Relaxed crystal structures

TiMnPt2 (Fm-3m), relaxed in r2SCAN:
{"group": "Fm-3m", "cell": {"a": 6.273}, "sites": [["Pt", "8c", 0.25, 0.25, 0.25], ["Ti", "4a", 0, 0, 0], ["Mn", "4b", 0.5, 0.5, 0.5]]}

TiMnRh2 (Fm-3m), no spin, relaxed in r2SCAN:
{"group": "Fm-3m", "cell": {"a": 6.012}, "sites": [["Rh", "8c", 0.25, 0.25, 0.25], ["Ti", "4a", 0, 0, 0], ["Mn", "4b", 0.5, 0.5, 0.5]]}

TiMnRh2 (P4/mmm), relaxed in r2SCAN:
{"group": "P4/mmm", "cell": {"a": 3.094, "c": 6.044}, "sites": [["Ti", "1a", 0, 0, 0], ["Mn", "1b", 0, 0, 0.5], ["Rh", "2h", 0.5, 0.5, 0.242]]}

TiMnRh2 (P4/mmm), relaxed in r2SCAN:
{"group": "P4/mmm", "cell": {"a": 4.251, "c": 3.172}, "sites": [["Ti", "1a", 0, 0, 0], ["Mn", "1c", 0.5, 0.5, 0], ["Rh", "2e", 0, 0.5, 0.5]]}
